Relaxed structures from a DFT study of these cases:
- tetrakis(ethylmethylamido)hafnium adsorbed on a full inhibitor layer of trimethoxy(propyl)silane (bound by Si(nPr)(OMe)3 + H* → SiC5H13O2* + CH4O; 2.5 per nm²) on amorphous HfO2 with 6.7 OH per nm²
- the reaction Hf(NEtMe)4 → HfC12H32N4(H)* (in which the surface's O-H bond parts, with what it took from the surface in brackets; Hf(NEtMe)4 = tetrakis(ethylmethylamido)hafnium) at a full inhibitor layer of trimethoxy(propyl)silane (bound by Si(nPr)(OMe)3 + H* → SiC5H13O2* + CH4O; 2.5 per nm²) on amorphous HfO2 with 6.7 OH per nm²
- the reaction [C5H13O2Si]* + Hf(NEtMe)4 → NEtMe* + [C5H13O2Si]Hf(NEtMe)3* (Hf(NEtMe)4 = tetrakis(ethylmethylamido)hafnium) at a full inhibitor layer of trimethoxy(propyl)silane (bound by Si(nPr)(OMe)3 + H* → SiC5H13O2* + CH4O; 2.5 per nm²) on amorphous HfO2 with 6.7 OH per nm²
- the reaction O-H* + Hf(NEtMe)4 → O-Hf(NEtMe)3* + HNEtMe (Hf(NEtMe)4 = tetrakis(ethylmethylamido)hafnium) at a full inhibitor layer of trimethoxy(propyl)silane (bound by Si(nPr)(OMe)3 + H* → SiC5H13O2* + CH4O; 2.5 per nm²) on amorphous HfO2 with 6.7 OH per nm²
- tetrakis(ethylmethylamido)hafnium adsorbed on a full inhibitor layer of trimethoxy(propyl)silane (bound by Si(nPr)(OMe)3 + H* → SiC5H13O2* + CH4O; 2.5 per nm²), less one molecule per cell, on amorphous HfO2 with 6.7 OH per nm²
- the reaction Hf(NEtMe)4 → HfC12H32N4(H)* (in which the surface's O-H bond parts, with what it took from the surface in brackets; Hf(NEtMe)4 = tetrakis(ethylmethylamido)hafnium) at a full inhibitor layer of trimethoxy(propyl)silane (bound by Si(nPr)(OMe)3 + H* → SiC5H13O2* + CH4O; 2.5 per nm²), less one molecule per cell, on amorphous HfO2 with 6.7 OH per nm²
- the reaction O-H* + Hf(NEtMe)4 → O-Hf(NEtMe)3* + HNEtMe (Hf(NEtMe)4 = tetrakis(ethylmethylamido)hafnium) at a full inhibitor layer of trimethoxy(propyl)silane (bound by Si(nPr)(OMe)3 + H* → SiC5H13O2* + CH4O; 2.5 per nm²), less one molecule per cell, on amorphous HfO2 with 6.7 OH per nm²
- the reaction O-[C5H13O2Si]* + Hf(NEtMe)4 → O-Hf(NEtMe)3* + [C5H13O2Si]NEtMe* (Hf(NEtMe)4 = tetrakis(ethylmethylamido)hafnium) at a full inhibitor layer of trimethoxy(propyl)silane (bound by Si(nPr)(OMe)3 + H* → SiC5H13O2* + CH4O; 2.5 per nm²), less one molecule per cell, on amorphous HfO2 with 6.7 OH per nm²

They can include metastable forms and reference structures, such as a clean host or a free molecule. Learned potentials proposed many of the starting structures, and made any amorphous part.

A slab (C27H82Hf29N4O69Si3), relaxed in r2SCAN+rVV10 with the first 49 atoms held:
214
Lattice="11.0452 0 0 -0.3012 10.8186 0 0 0 35" pbc="T T F"
H 3.936 6.808 6
O 4.147 7.473 6.655
H 0.503 1.544 7.021
H 2.618 3.776 7.005
O 1.034 0.885 7.479
O 1.971 3.436 7.627
H 6.892 8.544 7.691
O 1.544 9.102 7.87
O 9.528 8.735 8.066
Hf 3.057 7.979 8.209
H 4.377 10.627 8.22
O 2.018 6.307 8.3
O 4.565 9.685 8.311
O 6.901 8.257 8.61
Hf -0.088 9.996 8.559
O 10.165 4.413 8.75
Hf 2.333 1.742 8.914
O 4.261 1.958 8.916
Hf 1.026 4.792 8.981
H 6.879 6.044 8.958
O 9.872 0.572 9.287
O 6.962 5.309 9.578
O 7.571 2.533 9.751
Hf 8.725 8.243 9.782
O 1.72 0.124 9.932
Hf 5.617 9.168 10.042
O 1.548 3.061 10.13
Hf 8.717 4.309 10.109
O 3.958 7.954 10.117
Hf 5.618 2.347 10.356
O 9.403 6.454 10.389
O 10.53 9.066 10.431
O 5.564 0.263 10.567
Hf 8.797 1.012 10.78
O 7.66 9.826 10.836
O 0.983 5.385 10.872
O 5.046 4.194 10.951
O 6.887 7.56 10.973
O 9.74 2.813 11.216
Hf 6.206 5.764 11.69
O 1.466 8.172 11.661
Hf 0.733 10.249 11.7
Hf -0.152 6.857 11.828
Hf 0.517 3.438 11.92
O 7.726 4.499 11.956
O 4.279 2.079 12.061
O 6.846 1.814 12.203
Hf 3.387 7.977 12.179
O 5.192 9.052 12.168
O 9.967 0.153 12.261
O 0.984 1.477 12.341
O 4.171 6.105 12.344
O 10.298 5.032 12.593
O 2.801 10.175 12.551
Hf 5.126 0.301 12.651
Hf 7.388 8.711 12.729
Hf 4.02 4.001 12.793
O 9.408 8.088 12.774
O 2.078 3.838 13.198
O 6.745 6.88 13.457
O 6.678 10.46 13.477
Hf 7.484 3.125 13.607
O 5.764 4.226 13.649
O 0.472 9.901 13.727
O 0.388 6.883 13.905
Hf 10.811 1.063 13.991
O 8.876 1.72 14.217
O 3.061 8.111 14.225
O -0.072 3.153 14.251
O 4.404 0.223 14.54
Hf 10.235 5.165 14.571
Hf 10.191 8.583 14.728
O 8.287 4.709 14.788
O 7.971 8.772 14.805
Hf 2.276 10.104 14.76
H 5.813 4.859 14.992
O 3.243 5.107 15.044
Hf 7.929 0.134 15.104
O 1.59 1.185 15.091
O 6.612 1.885 15.132
Hf 1.85 3.329 15.213
Hf 7.393 6.712 15.337
O 3.832 2.801 15.361
Hf 2.032 6.774 15.354
O 9.649 10.514 15.394
O 9.433 6.849 15.629
O 0.791 5.097 15.765
O 5.909 5.314 15.905
O 1.024 8.585 15.851
Hf 5.009 1.363 16.188
O 6.341 7.835 16.688
O 6.29 10.627 16.662
H 9.245 3.264 16.818
H 6.169 9.647 16.761
O 3.2 10.527 16.803
H 9.585 1.512 16.917
Hf 4.264 4.52 16.873
H 5.558 7.369 17.008
O 3.209 6.569 17.055
C 9.775 2.484 17.375
O 0.134 2.685 17.366
H 0.205 0.034 17.461
O 2.322 3.838 17.467
H 10.521 6.941 17.531
O 5.09 2.784 17.569
H 3.219 7.215 17.779
H 1.096 6.753 18.224
H 0.23 9.346 18.249
Si 0.907 3.845 18.259
O 10.892 5.088 18.317
C 0.044 6.486 18.34
H 8.435 7.923 18.289
H 9.4 2.455 18.398
Si 2.905 10.262 18.359
C 0.095 10.416 18.443
O 5.024 5.334 18.655
O 2.811 8.643 18.742
H 1.688 1.29 18.778
H 6.801 3.079 18.805
H 5.342 9.11 18.766
H 9.003 10.335 18.889
C 1.676 0.227 19.018
H 6.25 10.573 19.126
H 8.272 4.068 19.17
O 7.471 6.358 19.193
C 7.977 7.679 19.247
O 4.205 10.804 19.241
H 10.731 6.889 19.293
H 7.191 8.411 19.434
C 5.361 9.998 19.403
C 9.948 10.612 19.368
C 7.467 3.464 19.588
H 10.171 0.834 19.697
H 4.696 3.012 19.688
Si 6.076 5.728 19.756
H 8.727 7.755 20.037
C 2.347 8.325 20.048
H 1.683 0.155 20.115
C 1.089 3.519 20.1
H 1.277 8.532 20.145
H 7.915 2.632 20.153
H 2.516 7.264 20.221
H 2.622 5.026 20.297
H 10.06 9.997 20.268
H 3.483 1.961 20.378
H 1.685 2.647 20.36
H 5.442 9.671 20.448
H 0.078 3.324 20.482
O 6.698 4.291 20.517
H 0.999 5.624 20.545
C 4.297 2.637 20.628
H 4.724 7.489 20.593
H 5.821 1.367 20.651
C 1.659 4.782 20.768
H 2.884 8.896 20.816
H 8.815 5.432 20.969
C 5.292 6.716 21.121
H 7.443 0.308 21.218
H 3.921 3.458 21.235
N 5.345 1.906 21.372
H 10.418 7.161 21.474
H 4.513 6.08 21.569
H 4.426 0.036 21.667
H 10.186 4.739 21.805
H 6.831 8.083 21.756
H 8.758 10.794 21.789
C 9.307 5.381 21.943
C 8.067 0.303 22.111
C 6.138 7.37 22.214
C 4.751 0.88 22.282
C 1.843 4.713 22.281
C 9.817 6.777 22.301
H 2.687 1.537 22.462
Hf 7.004 3.286 22.453
H 9 7.481 22.477
H 2.487 3.885 22.579
H 10.812 0.85 22.682
H 10.678 2.61 22.701
H 2.287 5.638 22.664
H 6.77 6.624 22.707
N 8.104 1.602 22.755
H 0.89 4.574 22.795
H 4.667 8.865 22.774
H 7.37 10.349 22.789
H 5.542 0.532 22.949
N 8.39 4.76 22.909
C 3.565 1.374 23.087
H 10.456 6.769 23.186
C 5.282 8.095 23.247
C 10.548 1.71 23.303
H 5.161 5.168 23.488
H 3.796 2.302 23.61
H 4.6 7.402 23.748
H 3.305 0.619 23.832
C 9.113 1.628 23.813
H 5.892 8.577 24.016
H 0.209 1.748 24.137
N 5.979 3.366 24.193
C 8.781 5.042 24.279
H 8.99 0.733 24.444
C 5.208 4.575 24.408
H 8.926 2.486 24.465
H 9.806 4.698 24.501
H 8.75 6.115 24.511
H 4.168 4.351 24.692
H 6.371 1.488 24.975
H 8.105 4.542 24.971
H 5.635 5.231 25.179
C 5.908 2.424 25.298
H 4.852 2.197 25.516
H 7.649 3.014 26.464
C 6.573 2.888 26.593
H 6.158 3.834 26.945
H 6.413 2.146 27.377

A slab (C22H70Hf29N4O67Si2), relaxed in r2SCAN+rVV10 with the first 49 atoms held:
194
Lattice="11.0452 0 0 -0.3012 10.8186 0 0 0 35" pbc="T T F"
H 3.936 6.808 6
O 4.147 7.473 6.655
H 0.503 1.544 7.021
H 2.618 3.776 7.005
O 1.034 0.885 7.479
O 1.971 3.436 7.627
H 6.892 8.544 7.691
O 1.544 9.102 7.869
O 9.528 8.735 8.066
Hf 3.057 7.979 8.209
H 4.377 10.627 8.22
O 2.018 6.307 8.3
O 4.565 9.685 8.311
O 6.901 8.257 8.61
Hf -0.088 9.996 8.559
O 10.165 4.413 8.75
Hf 2.333 1.742 8.914
O 4.261 1.958 8.916
Hf 1.026 4.792 8.981
H 6.879 6.044 8.958
O 9.872 0.572 9.287
O 6.962 5.309 9.578
O 7.571 2.533 9.751
Hf 8.725 8.243 9.782
O 1.72 0.124 9.932
Hf 5.617 9.168 10.042
O 1.548 3.061 10.13
Hf 8.717 4.309 10.109
O 3.958 7.954 10.117
Hf 5.618 2.347 10.356
O 9.403 6.454 10.389
O 10.53 9.066 10.431
O 5.564 0.263 10.567
Hf 8.797 1.012 10.78
O 7.66 9.826 10.836
O 0.983 5.385 10.872
O 5.046 4.194 10.951
O 6.887 7.56 10.973
O 9.74 2.813 11.216
Hf 6.206 5.764 11.69
O 1.466 8.172 11.661
Hf 0.733 10.249 11.7
Hf -0.152 6.857 11.828
Hf 0.517 3.438 11.92
O 7.726 4.499 11.956
O 4.279 2.079 12.061
O 6.846 1.814 12.203
Hf 3.387 7.977 12.179
O 5.192 9.052 12.168
O 9.957 0.163 12.268
O 0.982 1.474 12.341
O 4.175 6.116 12.328
Hf 5.159 0.308 12.647
O 10.291 5.029 12.588
O 2.809 10.176 12.557
Hf 4.01 4.006 12.744
Hf 7.385 8.694 12.744
O 9.412 8.104 12.765
O 2.084 3.838 13.17
O 6.787 6.869 13.48
O 6.679 10.456 13.495
Hf 7.468 3.13 13.628
O 5.75 4.232 13.599
O 0.462 9.912 13.724
O 0.394 6.857 13.893
Hf 10.795 1.071 13.996
O 8.861 1.733 14.249
O -0.068 3.153 14.247
O 3.02 8.11 14.239
O 4.409 0.264 14.54
Hf 10.202 5.143 14.571
Hf 10.163 8.602 14.717
Hf 2.271 10.092 14.722
O 8.28 4.665 14.824
H 5.774 4.953 14.822
O 7.975 8.791 14.824
O 3.19 5.168 14.983
Hf 7.923 0.139 15.132
O 1.575 1.22 15.092
O 6.573 1.876 15.155
Hf 1.872 3.32 15.188
O 3.881 2.833 15.407
Hf 1.919 6.794 15.353
Hf 7.38 6.772 15.441
O 9.648 10.531 15.407
O 9.445 6.858 15.556
O 5.839 5.4 15.746
O 0.726 5.061 15.835
O 0.967 8.577 15.845
Hf 4.977 1.3 16.205
O 6.201 8.016 16.57
Hf 4.21 4.696 16.747
O 3.065 10.467 16.669
O 6.274 10.638 16.671
H 6.15 9.639 16.766
H 7.94 3.517 17.123
O 2.97 6.473 17.159
H 5.578 7.567 17.154
O 2.356 3.664 17.29
O 5.181 2.971 17.52
H 1.691 4.279 17.62
H 0.163 10.035 17.56
O 7.853 6.12 17.746
H 3.26 7.2 17.733
H 9.909 5.778 17.771
H 9.412 7.451 18.073
C 8.128 3.231 18.161
H 7.958 2.157 18.272
H 5.767 3.118 18.276
O 5.26 5.593 18.311
C 9.167 6.406 18.265
Si 3.029 10.29 18.26
H 9.17 3.443 18.416
O 4.563 0.554 18.551
O 3.499 8.773 18.708
C 0.22 10.029 18.65
H 1.638 1.058 18.816
H 9.098 10.058 18.828
Si 6.752 5.486 18.86
H 0.328 8.973 18.931
H 10.163 0.824 18.962
C 1.763 0.001 19.09
O 7.248 3.912 19.069
C 9.97 10.587 19.225
H 9.192 6.228 19.342
H 6.395 0.157 19.404
H 0.493 3.357 19.433
H 0.862 5.097 19.543
H 6.019 8.193 19.632
C 5.441 0.625 19.664
H 5.607 1.672 19.925
H 7.745 8.272 19.862
H 3.174 4.857 20.007
H 2.163 7.781 19.959
C 3.19 8.157 19.959
C 0.385 4.252 20.067
H 10.354 4.48 20.111
H 3.873 7.316 20.088
H 1.57 10.806 20.184
C 6.82 7.914 20.327
H 9.943 10.512 20.317
H 5.016 0.113 20.531
C 6.884 6.387 20.48
H 8.513 2.075 20.671
H 2.314 2.615 20.779
H 3.312 8.851 20.795
C 3.323 4.496 21.027
H 4.314 4.034 21.061
H 6.03 6.045 21.079
H 7.774 6.102 21.053
H 10.803 6.832 21.061
H 10.141 1.949 21.355
C 2.247 3.496 21.438
N 0.898 4.028 21.403
H 0.726 9.038 21.52
C 9.083 2.055 21.612
H 6.648 9.71 21.554
H 6.891 3.591 21.747
H 3.32 5.359 21.699
H 9.573 7.922 21.695
C 6.615 8.623 21.66
C 10.483 7.36 21.969
H 5.651 8.352 22.101
H 8.784 1.144 22.156
N 8.854 3.251 22.407
H 7.39 8.337 22.375
C 0.526 8.36 22.353
H 2.448 3.144 22.456
H 1.453 7.838 22.609
C 7.441 3.412 22.686
Hf 10.525 4.356 22.824
N 10.177 6.374 22.992
H 7.044 2.466 23.092
H 0.231 8.97 23.208
H 7.515 5.488 23.292
C 7.159 4.529 23.673
H 6.086 4.618 23.858
H 8.741 7.565 24.003
H 1.758 4.989 24.156
C 9.644 6.968 24.204
N 0.189 3.689 24.599
H 7.652 4.334 24.629
H 10.362 7.628 24.709
H 9.367 6.19 24.919
C 1.435 4.337 24.983
H 9.924 2.149 25.103
H 2.231 3.581 25.093
C 10.777 2.681 25.529
H 0.521 1.942 25.74
H 0.588 5.944 26.161
C 1.357 5.176 26.256
H 10.459 3.101 26.492
H 2.313 5.667 26.452
H 1.118 4.558 27.123

A slab (C22H70Hf29N4O67Si2), relaxed in r2SCAN+rVV10 with the first 49 atoms held:
194
Lattice="11.0452 0 0 -0.3012 10.8186 0 0 0 35" pbc="T T F"
H 3.936 6.808 6
O 4.147 7.473 6.655
H 0.503 1.544 7.021
H 2.618 3.776 7.005
O 1.034 0.885 7.479
O 1.971 3.436 7.627
H 6.892 8.544 7.691
O 1.544 9.102 7.869
O 9.528 8.735 8.066
Hf 3.057 7.979 8.209
H 4.377 10.627 8.22
O 2.018 6.307 8.3
O 4.565 9.685 8.311
O 6.901 8.257 8.61
Hf -0.088 9.996 8.559
O 10.165 4.413 8.75
Hf 2.333 1.742 8.914
O 4.261 1.958 8.916
Hf 1.026 4.792 8.981
H 6.879 6.044 8.958
O 9.872 0.572 9.287
O 6.962 5.309 9.578
O 7.571 2.533 9.751
Hf 8.725 8.243 9.782
O 1.72 0.124 9.932
Hf 5.617 9.168 10.042
O 1.548 3.061 10.13
Hf 8.717 4.309 10.109
O 3.958 7.954 10.117
Hf 5.618 2.347 10.356
O 9.403 6.454 10.389
O 10.53 9.066 10.431
O 5.564 0.263 10.567
Hf 8.797 1.012 10.78
O 7.66 9.826 10.836
O 0.983 5.385 10.872
O 5.046 4.194 10.951
O 6.887 7.56 10.973
O 9.74 2.813 11.216
Hf 6.206 5.764 11.69
O 1.466 8.172 11.661
Hf 0.733 10.249 11.7
Hf -0.152 6.857 11.828
Hf 0.517 3.438 11.92
O 7.726 4.499 11.956
O 4.279 2.079 12.061
O 6.846 1.814 12.203
Hf 3.387 7.977 12.179
O 5.192 9.052 12.168
O 9.964 0.163 12.263
O 0.986 1.476 12.343
O 4.175 6.117 12.328
Hf 5.163 0.307 12.649
O 10.292 5.03 12.588
O 2.812 10.177 12.56
Hf 4.008 4.004 12.731
Hf 7.385 8.687 12.749
O 9.412 8.101 12.769
O 2.086 3.841 13.169
O 6.787 6.864 13.481
O 6.682 10.451 13.496
Hf 7.466 3.13 13.632
O 5.742 4.222 13.597
O 0.461 9.911 13.724
O 0.385 6.86 13.897
Hf 10.795 1.07 13.993
O 8.861 1.732 14.242
O -0.071 3.156 14.245
O 3.016 8.111 14.239
O 4.413 0.276 14.544
Hf 10.202 5.144 14.57
Hf 10.158 8.6 14.726
Hf 2.273 10.099 14.719
O 8.272 4.68 14.818
H 5.722 4.981 14.8
O 7.973 8.78 14.829
O 3.175 5.171 14.996
Hf 7.926 0.135 15.132
O 1.573 1.224 15.095
O 6.58 1.87 15.15
Hf 1.87 3.327 15.184
O 3.879 2.836 15.435
Hf 7.392 6.742 15.447
Hf 1.909 6.805 15.355
O 9.648 10.531 15.401
O 9.455 6.856 15.59
O 5.783 5.443 15.714
O 0.723 5.059 15.832
O 0.961 8.587 15.849
Hf 4.988 1.318 16.207
O 6.288 7.957 16.667
O 3.068 10.452 16.661
O 6.287 10.64 16.68
Hf 4.203 4.715 16.752
H 6.176 9.654 16.816
O 2.936 6.49 17.165
H 5.588 7.517 17.164
O 2.344 3.669 17.283
O 5.266 3.026 17.5
H 9.85 5.807 17.52
H 9.129 4.175 17.648
H 1.685 4.309 17.579
H 0.169 10.039 17.576
O 7.795 5.77 17.687
H 3.189 7.183 17.792
C 9.08 5.21 18.003
H 10.289 1.297 18.158
H 5.855 3.156 18.259
O 5.174 5.69 18.327
Si 2.966 10.39 18.254
O 4.547 0.618 18.497
H 1.699 1.301 18.541
H 9.019 10.691 18.546
C 0.125 10.368 18.617
C 10.233 0.417 18.807
O 3.337 8.882 18.802
Si 6.647 5.616 18.917
C 1.723 0.291 18.978
H 7.838 8.451 18.999
H 9.254 5.223 19.082
H 0.35 3.567 19.185
H 0.04 9.455 19.219
H 6.15 8.642 19.363
H 6.294 0.971 19.499
O 6.833 4.091 19.55
H 2.351 4.969 19.6
C 5.219 0.971 19.694
H 10.139 0.764 19.84
C 7.105 8.338 19.804
H 4.909 1.968 20.017
H 8.526 3.009 20.043
H 2.683 3.294 19.985
H 1.801 0.444 20.064
H 3.028 7.368 20.148
C 3.212 8.445 20.15
C 0.615 3.842 20.207
C 7.042 6.868 20.234
C 2.096 4.167 20.312
H 5.011 0.247 20.486
C 7.731 3.59 20.522
H -0.005 4.698 20.494
H 8.007 6.598 20.681
H 4.139 8.632 20.699
H 2.381 8.943 20.66
H 7.523 10.303 20.654
H 0.344 2.995 20.844
H 4.258 5.481 20.948
H 10.152 7.236 20.891
H 6.309 6.743 21.044
H 0.851 6.987 21.018
C 7.463 9.258 20.966
H 8.192 4.389 21.112
H 7.182 2.936 21.206
H 8.433 8.987 21.394
H 4.476 3.84 21.544
C -0.043 7.241 21.592
N 2.487 4.566 21.653
C 3.922 4.776 21.721
H 6.723 9.185 21.77
H 0.078 8.28 21.937
H 9.803 1.638 22.067
H 10.56 0.072 22.395
H 1.256 1.792 22.513
H 4.212 5.166 22.699
N 10.816 6.297 22.676
H 8.726 6.536 22.688
C 10.308 1.042 22.832
Hf 1.149 4.859 23.16
C 0.52 1.757 23.324
C 9.568 6.491 23.397
H 9.6 0.865 23.643
H 9.693 8.647 23.687
N 0.294 3.111 23.79
H 9.383 5.612 24.025
H 0.979 1.156 24.128
H 1.727 7.619 24.148
H 3.451 3.181 24.318
C 9.539 7.74 24.276
N 2.303 5.657 24.647
H 3.431 7.45 24.617
H 9.465 2.941 24.81
C 2.408 7.095 24.822
H 8.574 7.836 24.778
C 10.524 3.175 24.987
H 10.321 7.692 25.036
H 4.254 5.354 25.331
C 3.236 3.464 25.354
H 10.56 4.181 25.424
C 3.236 4.973 25.523
H 2.272 3.032 25.625
H 10.89 2.482 25.762
H 2.161 7.402 25.85
H 4.003 3.014 25.987
H 3.022 5.222 26.576

A slab (C22H70Hf29N4O67Si2), relaxed in r2SCAN+rVV10 with the first 49 atoms held:
194
Lattice="11.0452 0 0 -0.3012 10.8186 0 0 0 35" pbc="T T F"
H 3.936 6.808 6
O 4.147 7.473 6.655
H 0.503 1.544 7.021
H 2.618 3.776 7.005
O 1.034 0.885 7.479
O 1.971 3.436 7.627
H 6.892 8.544 7.691
O 1.544 9.102 7.87
O 9.528 8.735 8.066
Hf 3.057 7.979 8.209
H 4.377 10.627 8.22
O 2.018 6.307 8.3
O 4.565 9.685 8.311
O 6.901 8.257 8.61
Hf -0.088 9.996 8.559
O 10.165 4.413 8.75
Hf 2.333 1.742 8.914
O 4.261 1.958 8.916
Hf 1.026 4.792 8.981
H 6.879 6.044 8.958
O 9.872 0.572 9.287
O 6.962 5.309 9.578
O 7.571 2.533 9.751
Hf 8.725 8.243 9.782
O 1.72 0.124 9.932
Hf 5.617 9.168 10.042
O 1.548 3.061 10.13
Hf 8.717 4.309 10.109
O 3.958 7.954 10.117
Hf 5.618 2.347 10.356
O 9.403 6.454 10.389
O 10.53 9.066 10.431
O 5.564 0.263 10.567
Hf 8.797 1.012 10.78
O 7.66 9.826 10.836
O 0.983 5.385 10.872
O 5.046 4.194 10.951
O 6.887 7.56 10.973
O 9.74 2.813 11.216
Hf 6.206 5.764 11.69
O 1.466 8.172 11.661
Hf 0.733 10.249 11.7
Hf -0.152 6.857 11.828
Hf 0.517 3.438 11.92
O 7.726 4.499 11.956
O 4.279 2.079 12.061
O 6.846 1.814 12.203
Hf 3.387 7.977 12.179
O 5.192 9.052 12.168
O 9.958 0.162 12.268
O 0.985 1.475 12.344
O 4.175 6.115 12.325
Hf 5.161 0.309 12.647
O 10.293 5.028 12.588
O 2.81 10.175 12.557
Hf 4.01 4.006 12.743
Hf 7.385 8.694 12.743
O 9.412 8.105 12.763
O 2.085 3.836 13.172
O 6.788 6.867 13.477
O 6.68 10.456 13.494
Hf 7.468 3.128 13.631
O 5.748 4.229 13.603
O 0.462 9.911 13.724
O 0.393 6.858 13.893
Hf 10.796 1.07 13.996
O 8.861 1.732 14.248
O 3.018 8.108 14.238
O -0.068 3.152 14.25
O 4.407 0.275 14.537
Hf 10.201 5.143 14.571
Hf 10.163 8.601 14.717
Hf 2.275 10.093 14.718
O 8.279 4.664 14.825
H 5.771 4.947 14.822
O 7.974 8.791 14.823
O 3.188 5.168 14.986
Hf 7.923 0.137 15.133
O 1.577 1.219 15.095
O 6.574 1.878 15.158
Hf 1.871 3.322 15.191
O 3.878 2.831 15.42
Hf 1.917 6.796 15.354
Hf 7.375 6.772 15.438
O 9.648 10.529 15.408
O 9.442 6.857 15.554
O 5.837 5.397 15.748
O 0.724 5.061 15.836
O 0.964 8.576 15.847
Hf 4.98 1.299 16.209
O 6.18 8.016 16.549
Hf 4.208 4.696 16.748
O 3.085 10.443 16.66
O 6.277 10.64 16.669
H 6.145 9.644 16.768
H 7.987 3.573 17.149
H 5.538 7.569 17.113
O 2.966 6.474 17.159
O 2.352 3.663 17.297
O 5.186 2.973 17.529
H 0.126 10.077 17.539
H 1.69 4.284 17.623
O 7.843 6.137 17.738
H 3.23 7.197 17.749
H 9.897 5.79 17.76
H 9.406 7.46 18.081
C 8.147 3.272 18.187
H 7.967 2.197 18.276
H 5.787 3.135 18.271
O 5.247 5.595 18.315
C 9.158 6.414 18.261
Si 2.989 10.31 18.251
O 4.541 0.55 18.548
H 9.184 3.469 18.47
C 0.176 10.107 18.629
H 1.619 1.126 18.738
O 3.399 8.784 18.719
H 9.052 10.178 18.787
H 10.145 0.933 18.887
Si 6.741 5.515 18.859
H 0.27 9.061 18.947
C 1.726 0.078 19.049
O 7.251 3.948 19.082
C 9.931 10.7 19.177
H 9.181 6.224 19.335
H 0.617 3.439 19.544
H 5.961 8.212 19.496
H 0.97 5.183 19.605
H 7.683 8.331 19.709
C 4.985 1.065 19.794
H 6.067 1.207 19.75
H 4.505 2.024 19.997
H 2.113 7.753 19.985
C 3.111 8.201 19.989
H 1.825 0.1 20.143
C 0.469 4.357 20.135
H 10.437 4.577 20.112
H 3.288 4.861 20.128
H 3.847 7.418 20.169
C 6.767 7.989 20.203
H 9.895 10.654 20.27
C 6.857 6.474 20.447
H 4.763 0.366 20.606
H 8.574 2.151 20.677
H 3.164 8.935 20.797
H 2.333 2.72 21.036
H 7.751 6.235 21.035
H 10.761 6.959 21.037
H 6.006 6.15 21.061
C 3.359 4.606 21.187
H 4.345 4.159 21.344
H 6.562 9.864 21.29
H 10.197 2.079 21.379
N 0.914 4.187 21.504
C 6.554 8.788 21.482
H 0.644 9.185 21.463
C 9.134 2.161 21.624
C 2.256 3.649 21.627
H 9.496 8.043 21.601
H 6.898 3.638 21.715
H 3.308 5.532 21.767
C 10.406 7.506 21.92
H 5.599 8.532 21.95
H 8.853 1.251 22.178
H 7.339 8.575 22.212
C 0.419 8.534 22.31
N 8.863 3.362 22.398
H 1.342 8.035 22.62
H 2.415 3.369 22.673
C 7.443 3.489 22.661
Hf 10.48 4.529 22.858
N 10.084 6.543 22.96
H 7.069 2.537 23.077
H 0.082 9.17 23.13
H 7.46 5.574 23.237
C 7.124 4.612 23.629
H 6.048 4.679 23.805
H 8.615 7.745 23.908
C 9.518 7.16 24.145
H 1.591 5.315 24.326
H 7.613 4.443 24.593
N 0.092 3.908 24.668
H 10.219 7.837 24.651
H 9.229 6.397 24.871
H 9.891 2.291 25.086
C 1.28 4.617 25.12
H 2.118 3.908 25.237
C 10.695 2.858 25.557
H 0.467 2.159 25.789
H 0.288 6.121 26.32
C 1.105 5.404 26.416
H 10.313 3.238 26.515
H 2.018 5.952 26.659
H 0.883 4.743 27.255
